Relaxed structures from a DFT study of P on N's site in AlN (P63mc)

They can include metastable forms and reference structures, such as a clean host or a free molecule. Learned potentials proposed many of the starting structures, and made any amorphous part.

A periodic cell (Al150N149P, charge +2), relaxed in DD-r2SCAN (23.6% exact exchange):
300
Lattice="15.468 0 0 -7.734 13.3956 0 0 0 14.8518" pbc="T T T"
Al 9.276 1.777 0.002
Al 12.366 1.783 0.002
Al 7.729 4.445 0.013
Al 10.819 4.459 0.009
Al -3.116 7.142 0.004
Al 9.262 7.138 0.031
Al -4.656 9.815 0.01
Al 4.62 9.831 0.013
Al 7.718 9.812 0.031
Al -6.201 12.486 0.004
Al 3.082 12.505 0.002
Al 6.176 12.5 0.009
Al 4.517 6.181 1.623
N 4.617 4.355 1.746
N 2.986 7.181 1.746
N -0.007 1.781 1.886
N 3.077 1.761 1.876
N 6.184 1.766 1.875
N 9.273 1.785 1.892
N 12.369 1.784 1.89
N -1.555 4.464 1.886
N 1.543 4.464 1.867
N 7.71 4.474 1.904
N 10.813 4.464 1.9
N -3.123 7.142 1.892
N -0.031 7.145 1.876
N 9.204 7.127 1.923
N -4.67 9.807 1.902
N -1.565 9.82 1.886
N 1.527 9.832 1.875
N 4.635 9.8 1.904
N 7.679 9.767 1.923
N -6.205 12.48 1.892
N -3.106 12.49 1.886
N -0.01 12.498 1.883
N 3.088 12.498 1.892
N 6.178 12.492 1.899
Al 3.075 3.545 2.443
Al 1.513 6.251 2.443
Al 1.532 0.876 2.469
Al 4.633 0.878 2.465
Al 7.733 0.882 2.473
Al 10.825 0.893 2.476
Al 13.914 0.891 2.476
Al 6.179 3.544 2.455
Al -0.009 3.568 2.465
Al 9.275 3.564 2.488
Al 12.368 3.569 2.476
Al -1.57 6.248 2.469
Al 10.807 6.246 2.486
N 5.915 6.988 2.502
Al -3.108 8.928 2.477
Al -0.018 8.933 2.465
Al 3.064 8.94 2.455
Al 9.258 8.918 2.51
Al -4.651 11.6 2.477
Al -1.555 11.606 2.471
Al 1.535 11.616 2.473
Al 4.63 11.611 2.488
Al 7.718 11.596 2.486
Al 7.715 6.204 2.612
Al 6.136 8.94 2.612
P 4.905 6.405 4.001
N 3.108 3.557 4.339
N 1.54 6.273 4.339
N 1.55 0.9 4.358
N 4.647 0.89 4.359
N 7.752 0.878 4.361
N 10.835 0.899 4.365
N 13.926 0.903 4.365
N 6.256 3.506 4.35
N 0.017 3.583 4.356
N 9.295 3.572 4.378
N 12.385 3.573 4.365
N -1.54 6.252 4.358
N 10.869 6.251 4.374
N -3.089 8.933 4.368
N 0 8.939 4.359
N 9.294 8.939 4.405
N 3.07 9.024 4.35
N -4.637 11.614 4.368
N -1.546 11.611 4.362
N 1.542 11.634 4.361
N 4.646 11.623 4.378
N 7.754 11.648 4.373
N 7.866 6.255 4.476
N 6.255 9.045 4.476
Al 6.215 1.739 4.949
Al 0.005 1.795 4.943
Al 3.093 1.769 4.94
Al 12.38 1.791 4.95
Al 4.706 4.289 4.935
Al -1.538 4.467 4.943
Al 1.565 4.477 4.932
Al -0.016 7.155 4.94
Al 2.972 7.291 4.935
Al -1.548 9.83 4.947
Al 1.519 9.873 4.949
Al -3.09 12.5 4.947
Al 9.291 1.782 4.95
Al 7.767 4.454 5
Al 10.846 4.464 4.957
Al -3.068 7.15 4.954
Al 9.385 7.157 5.009
Al -4.62 9.837 4.963
Al 4.646 9.859 5
Al 7.797 9.909 5.009
Al -6.171 12.524 4.954
Al -0.001 12.503 4.951
Al 3.094 12.515 4.95
Al 6.194 12.521 4.957
Al 6.514 7.334 5.17
N 0.007 1.793 6.833
N 3.104 1.798 6.831
N 6.194 1.789 6.84
N 9.286 1.787 6.841
N 12.38 1.79 6.841
N -1.538 4.47 6.833
N 1.563 4.475 6.824
N 4.663 4.488 6.81
N 10.838 4.47 6.847
N 0.015 7.149 6.831
N -3.078 7.15 6.844
N 3.124 7.154 6.811
N -1.542 9.828 6.837
N 1.552 9.83 6.84
N -6.175 12.515 6.844
N -3.089 12.506 6.837
N 0.001 12.505 6.84
N 3.096 12.508 6.841
N 6.196 12.511 6.848
N 7.747 4.471 6.888
N 9.311 7.156 6.898
N -4.627 9.833 6.852
N 4.651 9.833 6.888
N 7.758 9.846 6.898
N 6.254 7.184 6.979
Al 1.552 0.904 7.42
Al 4.645 0.892 7.418
Al 7.743 0.892 7.426
Al 10.834 0.898 7.425
Al 13.927 0.904 7.425
Al 0.006 3.577 7.41
Al 3.1 3.58 7.411
Al 6.203 3.566 7.437
Al 9.304 3.564 7.436
Al 12.386 3.573 7.425
Al 10.86 6.248 7.448
Al -1.535 6.252 7.42
Al 1.556 6.255 7.411
Al 4.671 6.27 7.432
Al -3.083 8.935 7.431
Al 0 8.937 7.418
Al 3.096 8.949 7.437
Al -4.632 11.618 7.431
Al -1.544 11.612 7.424
Al 1.549 11.62 7.426
Al 4.644 11.635 7.436
Al 7.747 11.641 7.448
Al 7.787 6.245 7.51
Al 9.308 8.947 7.461
Al 6.207 8.981 7.51
N 1.546 0.897 9.309
N 4.64 0.89 9.306
N 7.738 0.894 9.313
N 10.83 0.896 9.315
N 13.922 0.897 9.316
N 0.001 3.574 9.3
N 3.101 3.576 9.304
N 6.183 3.571 9.326
N 9.292 3.568 9.322
N 12.378 3.573 9.316
N 10.838 6.247 9.332
N -1.545 6.25 9.309
N 1.553 6.257 9.304
N -3.093 8.93 9.321
N -0.004 8.934 9.306
N 3.089 8.929 9.326
N 9.289 8.936 9.344
N -4.641 11.612 9.321
N -1.548 11.61 9.313
N 1.548 11.614 9.314
N 4.641 11.623 9.322
N 7.735 11.622 9.332
N 4.648 6.257 9.356
N 7.74 6.253 9.404
N 6.191 8.936 9.404
Al -0.001 1.788 9.893
Al 3.093 1.777 9.881
Al 6.186 1.769 9.89
Al 9.286 1.78 9.902
Al 12.376 1.788 9.901
Al 7.748 4.439 9.901
Al -1.546 4.465 9.893
Al 1.54 4.462 9.873
Al 4.638 4.451 9.9
Al 10.837 4.461 9.911
Al -3.086 7.146 9.906
Al 6.189 7.147 9.944
Al -0.009 7.15 9.881
Al 3.079 7.151 9.9
Al 9.312 7.156 9.919
Al -4.63 9.831 9.915
Al -1.55 9.826 9.899
Al 1.531 9.833 9.89
Al 7.759 9.847 9.919
Al 4.623 9.85 9.901
Al -6.183 12.51 9.906
Al -3.094 12.5 9.899
Al -0.003 12.502 9.895
Al 3.09 12.512 9.902
Al 6.187 12.514 9.911
N -0.006 1.781 11.785
N 3.085 1.764 11.769
N 6.181 1.766 11.776
N 9.278 1.778 11.792
N 12.37 1.784 11.793
N 4.626 4.441 11.811
N 7.741 4.434 11.782
N -1.555 4.464 11.785
N 1.53 4.457 11.76
N 10.822 4.464 11.803
N -3.101 7.145 11.796
N -0.024 7.149 11.769
N 3.065 7.146 11.811
N 9.295 7.15 11.802
N -4.646 9.821 11.804
N -1.558 9.823 11.789
N 1.525 9.83 11.776
N 4.615 9.847 11.782
N 7.745 9.835 11.802
N -6.191 12.498 11.796
N -3.101 12.495 11.789
N -0.009 12.498 11.784
N 3.084 12.506 11.792
N 6.182 12.5 11.803
N 6.16 7.13 11.998
Al 3.048 3.532 12.334
Al 6.203 3.534 12.347
Al 1.488 6.234 12.334
Al 4.544 6.197 12.34
Al 7.816 6.19 12.332
Al 3.068 8.965 12.347
Al 6.174 9.034 12.332
Al 1.535 0.883 12.369
Al 4.632 0.879 12.365
Al 7.733 0.881 12.369
Al 10.824 0.892 12.379
Al 13.914 0.894 12.378
Al 9.292 3.549 12.385
Al -0.019 3.562 12.364
Al 12.371 3.568 12.378
Al -1.563 6.248 12.369
Al 10.838 6.247 12.392
Al -3.099 8.93 12.381
Al -0.018 8.932 12.365
Al 9.285 8.934 12.396
Al -4.644 11.607 12.381
Al -1.554 11.606 12.372
Al 1.534 11.616 12.369
Al 4.625 11.633 12.385
Al 7.734 11.622 12.392
N 3.04 3.527 14.211
N 6.212 3.534 14.224
N 1.48 6.229 14.211
N 7.741 6.221 14.246
Al 6.194 7.15 14.172
N 3.072 8.973 14.224
N 6.164 8.954 14.245
N 1.524 0.871 14.26
N 4.629 0.884 14.257
N 7.734 0.882 14.258
N 10.821 0.891 14.269
N 13.91 0.885 14.268
N -0.022 3.561 14.255
N 9.271 3.567 14.276
N 12.36 3.568 14.268
N -1.578 6.245 14.26
N 10.801 6.249 14.284
N -3.111 8.926 14.272
N -0.015 8.926 14.257
N 9.255 8.917 14.288
N -4.654 11.598 14.272
N -1.557 11.605 14.262
N 1.536 11.617 14.258
N 4.63 11.605 14.276
N 7.718 11.59 14.284
N 4.593 6.225 14.403
Al 4.623 4.289 14.733
Al 2.931 7.22 14.733
Al 3.066 1.746 14.84
Al 6.19 1.747 14.841
Al -0.015 1.776 14.848
Al 1.516 4.448 14.826
Al -1.564 4.459 14.848
Al -0.049 7.143 14.84
Al -1.565 9.822 14.848
Al 1.513 9.847 14.841
Al -3.105 12.49 14.848
Al -0.011 12.497 14.847

A periodic cell (Al150N149P, charge +1, net moment 1 μB), relaxed in DD-r2SCAN (23.6% exact exchange):
300
Lattice="15.468 0 0 -7.734 13.3956 0 0 0 14.8518" pbc="T T T"
Al -0.004 1.784 0
Al 9.283 1.784 0
Al 12.374 1.786 0
Al -1.551 4.464 0
Al 10.83 4.464 0
Al -4.638 9.825 -0.001
Al -1.55 9.825 -0.001
Al -3.094 12.499 -0.001
Al 3.092 12.507 0
Al 6.187 12.507 0
N 4.64 4.412 1.828
N 3.047 7.171 1.829
N 6.233 7.171 1.828
N -0.001 1.786 1.891
N 3.091 1.776 1.885
N 6.188 1.776 1.885
N 9.28 1.786 1.891
N 12.374 1.786 1.89
N -1.547 4.465 1.891
N 1.551 4.468 1.893
N 7.729 4.468 1.893
N 10.827 4.465 1.891
Al 4.64 6.251 1.891
N -3.094 7.147 1.885
N -0.011 7.148 1.885
N 9.29 7.148 1.885
N -4.638 9.825 1.889
N -1.55 9.825 1.889
N 1.538 9.83 1.885
N 4.64 9.818 1.893
N 7.741 9.83 1.885
N -6.185 12.501 1.885
N -3.094 12.5 1.889
N -0.003 12.501 1.885
N 3.093 12.503 1.891
N 6.186 12.503 1.891
Al 1.541 0.886 2.47
Al 4.64 0.886 2.472
Al 7.738 0.886 2.47
Al 10.829 0.894 2.475
Al 13.919 0.894 2.475
Al -0.004 3.57 2.477
Al 3.083 3.554 2.472
Al 6.196 3.554 2.472
Al 9.283 3.57 2.477
Al 12.374 3.57 2.475
Al -1.556 6.251 2.471
Al 1.525 6.252 2.473
Al 7.754 6.252 2.472
Al 10.835 6.251 2.471
Al -3.094 8.931 2.472
Al -0.007 8.934 2.472
Al 3.082 8.948 2.473
Al 6.198 8.948 2.472
Al 9.287 8.934 2.472
Al -4.641 11.609 2.472
Al -1.548 11.609 2.472
Al 1.543 11.617 2.471
Al 4.64 11.613 2.477
Al 7.737 11.617 2.471
P 4.639 6.252 4.323
N 1.529 0.874 4.361
N 4.64 0.881 4.37
N 7.751 0.874 4.361
N 10.83 0.895 4.365
N 13.917 0.895 4.365
N 3.053 3.492 4.364
N 6.226 3.492 4.364
N -0.004 3.571 4.368
N 9.283 3.571 4.368
N 12.374 3.568 4.365
N -1.573 6.246 4.361
N 10.852 6.246 4.361
N 1.457 6.257 4.365
N 7.823 6.257 4.364
N -3.094 8.93 4.366
N -0.012 8.937 4.37
N 9.291 8.937 4.37
N 3.043 9.005 4.365
N 6.236 9.005 4.364
N -4.641 11.61 4.366
N -1.547 11.61 4.366
N 1.538 11.634 4.361
N 4.64 11.613 4.368
N 7.741 11.635 4.361
Al -0.006 1.783 4.949
Al 9.286 1.783 4.949
Al -1.553 4.462 4.949
Al 10.832 4.462 4.949
Al 3.093 12.509 4.949
Al 6.186 12.509 4.949
Al 3.064 1.725 4.956
Al 6.215 1.725 4.956
Al 12.374 1.786 4.95
Al 4.64 4.158 5.029
Al 1.54 4.462 4.956
Al 7.739 4.462 4.956
Al -3.094 7.147 4.953
Al -0.068 7.15 4.956
Al 9.347 7.15 4.956
Al 2.827 7.298 5.03
Al 6.453 7.298 5.029
Al -4.631 9.829 4.953
Al -1.557 9.829 4.953
Al 4.64 9.83 4.956
Al 1.508 9.879 4.956
Al 7.772 9.879 4.956
Al -6.186 12.502 4.953
Al -3.094 12.492 4.953
Al -0.003 12.502 4.953
N 0 1.785 6.841
N 3.09 1.777 6.848
N 6.189 1.777 6.848
N 9.28 1.785 6.841
N 12.374 1.786 6.841
N -1.549 4.466 6.841
N 1.548 4.467 6.85
N 7.731 4.467 6.85
N 10.828 4.466 6.841
N -3.094 7.147 6.844
N -0.01 7.146 6.848
N 9.289 7.146 6.848
N -4.638 9.825 6.843
N -1.55 9.825 6.843
N 1.54 9.831 6.848
N 4.64 9.821 6.85
N 7.74 9.831 6.848
N -6.186 12.502 6.844
N -3.094 12.5 6.843
N -0.003 12.502 6.844
N 3.091 12.503 6.841
N 6.188 12.503 6.841
N 4.64 4.429 6.879
N 3.061 7.163 6.88
N 6.218 7.163 6.879
Al 1.54 0.888 7.433
Al 4.64 0.885 7.432
Al 7.74 0.888 7.433
Al 10.828 0.894 7.426
Al 13.919 0.894 7.426
Al -0.007 3.569 7.425
Al 9.286 3.569 7.425
Al 12.374 3.571 7.426
Al -1.556 6.249 7.433
Al 10.835 6.249 7.433
Al 4.64 6.252 7.413
Al -3.094 8.932 7.43
Al -0.008 8.935 7.432
Al 9.287 8.935 7.432
Al -4.64 11.609 7.43
Al -1.548 11.609 7.43
Al 1.544 11.618 7.433
Al 4.64 11.617 7.425
Al 7.735 11.618 7.433
Al 3.073 3.555 7.457
Al 6.206 3.555 7.457
Al 1.521 6.243 7.457
Al 7.758 6.243 7.457
Al 3.088 8.956 7.457
Al 6.192 8.956 7.457
N 1.544 0.892 9.32
N 4.64 0.891 9.32
N 7.735 0.892 9.32
N 10.827 0.893 9.316
N 13.92 0.893 9.316
N -0.003 3.571 9.315
N 3.09 3.57 9.339
N 6.189 3.57 9.339
N 9.283 3.571 9.315
N 12.374 3.572 9.316
N -1.549 6.25 9.32
N 10.829 6.25 9.32
N 1.543 6.25 9.339
N 4.64 6.251 9.313
N 7.737 6.25 9.339
N -3.094 8.93 9.319
N -0.003 8.932 9.32
N 3.092 8.934 9.339
N 6.187 8.934 9.339
N 9.282 8.932 9.32
N -4.641 11.61 9.319
N -1.547 11.61 9.319
N 1.546 11.612 9.32
N 4.64 11.613 9.315
N 7.733 11.612 9.32
Al -0.004 1.785 9.903
Al 3.092 1.776 9.906
Al 6.188 1.776 9.906
Al 9.283 1.785 9.903
Al 12.374 1.786 9.901
Al -1.55 4.463 9.903
Al 1.536 4.46 9.909
Al 4.64 4.467 9.912
Al 7.743 4.46 9.909
Al 10.829 4.463 9.903
Al -3.094 7.145 9.904
Al -0.01 7.148 9.906
Al 3.095 7.143 9.912
Al 6.185 7.143 9.912
Al 9.289 7.148 9.906
Al -4.638 9.825 9.904
Al -1.55 9.825 9.904
Al 1.538 9.83 9.906
Al 4.64 9.835 9.909
Al 7.741 9.83 9.906
Al -6.187 12.502 9.904
Al -3.094 12.5 9.904
Al -0.002 12.502 9.904
Al 3.093 12.506 9.903
Al 6.186 12.506 9.903
N -0.002 1.786 11.792
N 3.093 1.779 11.792
N 6.187 1.779 11.792
N 9.281 1.786 11.792
N 12.374 1.786 11.792
N -1.549 4.465 11.792
N 1.539 4.461 11.793
N 4.64 4.472 11.819
N 7.74 4.461 11.792
N 10.828 4.465 11.792
N -3.094 7.146 11.792
N -0.007 7.148 11.792
N 3.098 7.141 11.819
N 6.181 7.141 11.819
N 9.286 7.148 11.792
N -4.639 9.824 11.792
N -1.549 9.824 11.792
N 1.54 9.827 11.792
N 4.64 9.832 11.793
N 7.739 9.827 11.792
N -6.187 12.502 11.792
N -3.094 12.501 11.792
N -0.002 12.502 11.792
N 3.093 12.504 11.792
N 6.186 12.504 11.792
Al 1.542 0.89 12.376
Al 4.64 0.887 12.376
Al 7.737 0.89 12.376
Al 10.828 0.894 12.377
Al 13.919 0.894 12.377
Al -0.008 3.568 12.379
Al 3.079 3.561 12.362
Al 6.2 3.561 12.362
Al 9.287 3.568 12.379
Al 12.374 3.571 12.377
Al -1.552 6.25 12.376
Al 1.53 6.245 12.362
Al 7.75 6.245 12.362
Al 10.832 6.25 12.376
Al 4.64 6.251 12.404
Al -3.094 8.931 12.376
Al -0.006 8.933 12.376
Al 3.09 8.948 12.362
Al 6.19 8.948 12.362
Al 9.285 8.933 12.376
Al -4.64 11.609 12.376
Al -1.548 11.609 12.376
Al 1.545 11.614 12.376
Al 4.64 11.618 12.379
Al 7.734 11.614 12.376
N 3.074 3.556 14.249
N 6.205 3.556 14.249
N 1.522 6.243 14.249
N 7.757 6.243 14.249
N 3.088 8.955 14.249
N 6.192 8.955 14.249
N 1.541 0.89 14.265
N 4.64 0.891 14.266
N 7.739 0.89 14.265
N 10.828 0.894 14.267
N 13.919 0.894 14.267
N -0.005 3.57 14.269
N 9.284 3.57 14.269
N 12.374 3.571 14.267
N -1.553 6.248 14.265
N 10.832 6.248 14.265
N -3.094 8.931 14.266
N -0.002 8.931 14.266
N 9.282 8.931 14.266
N -4.641 11.609 14.266
N -1.548 11.609 14.266
N 1.546 11.616 14.265
N 4.64 11.614 14.27
N 7.734 11.616 14.265
N 4.64 6.251 14.374
Al 3.086 1.77 14.847
Al 6.193 1.77 14.847
Al 4.64 4.384 14.783
Al 1.537 4.46 14.848
Al 7.742 4.46 14.848
Al -3.094 7.146 14.848
Al -0.018 7.147 14.847
Al 9.298 7.147 14.847
Al 3.023 7.185 14.784
Al 6.257 7.185 14.784
Al 1.535 9.838 14.847
Al 4.64 9.834 14.848
Al 7.744 9.838 14.847
Al -6.187 12.502 14.848
Al -0.002 12.502 14.848

A periodic cell (Al150N149P), relaxed in DD-r2SCAN (23.6% exact exchange):
300
Lattice="15.468 0 0 -7.734 13.3956 0 0 0 14.8518" pbc="T T T"
Al -0.002 1.786 0.002
Al 9.28 1.786 0.002
Al 12.373 1.786 0.002
Al -1.549 4.465 0.002
Al 10.827 4.465 0.002
Al -3.095 7.145 -0.001
Al -4.641 9.824 0
Al -1.549 9.824 0
Al -6.188 12.502 -0.001
Al -3.095 12.502 0
Al -0.002 12.502 -0.001
Al 3.092 12.504 0.002
Al 6.186 12.504 0.002
N 4.639 4.411 1.794
N 3.045 7.172 1.794
N 6.233 7.172 1.794
N -0.002 1.787 1.893
N 3.09 1.778 1.885
N 6.188 1.778 1.885
N 9.28 1.787 1.893
N 12.373 1.786 1.891
N -1.547 4.465 1.893
N 1.553 4.47 1.891
N 7.725 4.47 1.891
N 10.825 4.465 1.893
N -3.095 7.147 1.887
N -0.01 7.147 1.885
N 9.288 7.147 1.885
N -4.639 9.825 1.89
N -1.55 9.825 1.89
N 1.539 9.83 1.885
N 4.639 9.815 1.891
N 7.739 9.83 1.885
N -6.187 12.502 1.887
N -3.095 12.5 1.89
N -0.003 12.502 1.887
N 3.093 12.502 1.893
N 6.185 12.502 1.893
Al 4.639 6.251 2.124
Al 1.544 0.89 2.471
Al 4.639 0.89 2.471
Al 7.734 0.89 2.471
Al 10.827 0.894 2.476
Al 13.919 0.894 2.476
Al 0.003 3.575 2.477
Al 3.1 3.566 2.468
Al 6.178 3.566 2.468
Al 9.275 3.575 2.477
Al 12.373 3.571 2.476
Al -1.552 6.252 2.471
Al 1.544 6.261 2.468
Al 7.734 6.261 2.468
Al 10.83 6.252 2.471
Al -3.095 8.93 2.473
Al -0.004 8.932 2.471
Al 3.083 8.927 2.468
Al 6.195 8.927 2.468
Al 9.282 8.932 2.471
Al -4.642 11.61 2.473
Al -1.548 11.61 2.473
Al 1.543 11.613 2.471
Al 4.639 11.605 2.477
Al 7.735 11.613 2.471
P 4.639 6.252 4.335
N 1.53 0.874 4.362
N 4.639 0.878 4.369
N 7.748 0.874 4.362
N 10.829 0.895 4.366
N 13.917 0.895 4.366
N 3.06 3.495 4.367
N 6.218 3.495 4.367
N -0.002 3.572 4.369
N 9.28 3.572 4.369
N 12.373 3.569 4.366
N -1.572 6.247 4.362
N 10.85 6.247 4.362
N 1.462 6.262 4.367
N 7.816 6.262 4.367
N -3.095 8.931 4.366
N -0.014 8.938 4.37
N 9.292 8.938 4.37
N 3.041 8.997 4.367
N 6.237 8.997 4.367
N -4.641 11.609 4.366
N -1.549 11.609 4.366
N 1.537 11.633 4.362
N 4.639 11.61 4.369
N 7.741 11.633 4.362
Al -0.004 1.785 4.948
Al 9.282 1.785 4.948
Al -1.55 4.463 4.948
Al 10.828 4.463 4.948
Al 3.093 12.506 4.948
Al 6.185 12.506 4.948
Al 3.068 1.734 4.954
Al 6.21 1.734 4.954
Al 12.373 1.786 4.95
Al 1.55 4.468 4.952
Al 7.728 4.468 4.952
Al -3.095 7.146 4.952
Al -0.059 7.15 4.954
Al 9.337 7.15 4.954
Al -4.633 9.828 4.952
Al -1.556 9.828 4.952
Al 4.639 9.818 4.952
Al 1.512 9.871 4.954
Al 7.766 9.871 4.954
Al -6.187 12.502 4.952
Al -3.095 12.493 4.952
Al -0.003 12.502 4.952
Al 4.639 4.2 5.053
Al 2.862 7.277 5.054
Al 6.416 7.277 5.054
N -0.002 1.784 6.841
N 3.087 1.771 6.848
N 6.191 1.771 6.848
N 9.28 1.784 6.841
N 12.373 1.786 6.842
N -1.55 4.466 6.841
N 10.828 4.466 6.841
N -3.095 7.147 6.844
N -0.017 7.147 6.848
N 9.295 7.147 6.848
N -4.638 9.826 6.844
N -1.552 9.826 6.844
N 1.535 9.836 6.848
N 7.743 9.836 6.848
N -6.186 12.501 6.844
N -3.095 12.498 6.844
N -0.004 12.501 6.844
N 3.091 12.504 6.841
N 6.187 12.504 6.841
N 4.639 4.404 6.914
N 1.547 4.466 6.85
N 7.731 4.466 6.85
N 3.039 7.175 6.914
N 6.239 7.175 6.914
N 4.639 9.822 6.85
Al 1.539 0.887 7.432
Al 4.639 0.886 7.431
Al 7.739 0.887 7.432
Al 10.827 0.894 7.426
Al 13.919 0.894 7.426
Al -0.006 3.57 7.423
Al 9.284 3.57 7.423
Al 12.373 3.571 7.426
Al -1.557 6.249 7.432
Al 10.835 6.249 7.432
Al 4.639 6.251 7.373
Al -3.095 8.931 7.43
Al -0.007 8.934 7.431
Al 9.286 8.934 7.431
Al -4.641 11.609 7.43
Al -1.549 11.609 7.43
Al 1.543 11.618 7.432
Al 4.639 11.614 7.423
Al 7.735 11.618 7.432
Al 3.073 3.551 7.461
Al 6.205 3.551 7.461
Al 1.517 6.246 7.461
Al 7.761 6.246 7.461
Al 3.083 8.958 7.461
Al 6.195 8.958 7.461
N 1.542 0.89 9.32
N 4.639 0.89 9.32
N 7.736 0.891 9.32
N 10.827 0.894 9.317
N 13.919 0.894 9.317
N -0.007 3.569 9.314
N 3.081 3.563 9.34
N 6.197 3.563 9.34
N 9.285 3.569 9.314
N 12.373 3.571 9.317
N -1.552 6.25 9.32
N 1.532 6.246 9.34
N 7.746 6.246 9.34
N 10.83 6.25 9.32
N 4.639 6.251 9.294
N -3.095 8.93 9.32
N -0.004 8.932 9.32
N 3.09 8.945 9.34
N 6.188 8.945 9.34
N 9.282 8.932 9.319
N -4.642 11.61 9.32
N -1.548 11.61 9.32
N 1.545 11.614 9.32
N 4.639 11.617 9.314
N 7.733 11.614 9.32
Al -0.004 1.785 9.903
Al 3.09 1.776 9.907
Al 6.188 1.776 9.907
Al 9.282 1.785 9.903
Al 12.373 1.786 9.902
Al -1.551 4.463 9.903
Al 1.534 4.459 9.909
Al 4.639 4.467 9.889
Al 7.744 4.459 9.909
Al 10.829 4.463 9.903
Al -3.095 7.145 9.906
Al -0.011 7.148 9.907
Al 3.094 7.143 9.889
Al 6.184 7.143 9.889
Al 9.289 7.148 9.907
Al -4.64 9.825 9.904
Al -1.55 9.825 9.904
Al 1.538 9.831 9.907
Al 4.639 9.837 9.909
Al 7.741 9.831 9.907
Al -6.188 12.503 9.905
Al -3.095 12.5 9.904
Al -0.002 12.503 9.906
Al 3.093 12.506 9.903
Al 6.185 12.506 9.903
N -0.003 1.785 11.793
N 3.092 1.776 11.791
N 6.187 1.776 11.791
N 9.281 1.785 11.793
N 12.373 1.786 11.793
N -1.55 4.464 11.793
N 1.536 4.46 11.789
N 4.639 4.465 11.788
N 7.742 4.46 11.789
N 10.828 4.464 11.793
N -3.095 7.145 11.794
N -0.01 7.149 11.791
N 3.092 7.145 11.788
N 6.186 7.145 11.788
N 9.288 7.149 11.791
N -4.64 9.825 11.793
N -1.55 9.825 11.793
N 1.537 9.829 11.791
N 4.639 9.835 11.789
N 7.741 9.829 11.791
N -6.188 12.502 11.794
N -3.095 12.5 11.793
N -0.002 12.502 11.794
N 3.092 12.504 11.793
N 6.186 12.504 11.793
Al 1.543 0.891 12.378
Al 4.639 0.889 12.377
Al 7.735 0.891 12.378
Al 10.827 0.894 12.379
Al 13.919 0.894 12.379
Al -0.006 3.57 12.381
Al 3.084 3.565 12.355
Al 6.194 3.565 12.355
Al 9.284 3.57 12.381
Al 12.373 3.572 12.379
Al 1.535 6.248 12.355
Al 7.743 6.248 12.355
Al -1.551 6.25 12.378
Al 4.639 6.252 12.367
Al 10.829 6.25 12.378
Al -3.095 8.931 12.378
Al -0.005 8.933 12.377
Al 3.09 8.941 12.355
Al 6.188 8.941 12.355
Al 9.283 8.933 12.377
Al -4.641 11.609 12.378
Al -1.549 11.61 12.378
Al 1.545 11.613 12.378
Al 4.639 11.615 12.381
Al 7.733 11.613 12.378
N 3.076 3.56 14.238
N 6.202 3.56 14.238
N 1.527 6.244 14.238
N 7.752 6.244 14.238
N 3.089 8.951 14.238
N 6.189 8.951 14.238
N 1.542 0.891 14.267
N 4.639 0.891 14.266
N 7.736 0.891 14.267
N 10.827 0.894 14.269
N 13.919 0.894 14.269
N -0.004 3.571 14.27
N 9.282 3.571 14.271
N 12.373 3.571 14.269
N -1.552 6.249 14.267
N 10.83 6.249 14.267
N 4.639 6.251 14.275
N -3.095 8.931 14.267
N -0.003 8.932 14.266
N 9.281 8.931 14.266
N -4.641 11.609 14.267
N -1.549 11.61 14.267
N 1.545 11.614 14.267
N 4.639 11.613 14.27
N 7.733 11.614 14.267
Al 3.089 1.781 14.847
Al 6.189 1.781 14.847
Al 4.639 4.423 14.781
Al 1.545 4.465 14.844
Al 7.733 4.465 14.845
Al -0.007 7.144 14.847
Al 9.285 7.144 14.847
Al 3.056 7.166 14.781
Al 6.223 7.166 14.781
Al 1.543 9.829 14.847
Al 4.639 9.824 14.844
Al 7.735 9.829 14.847
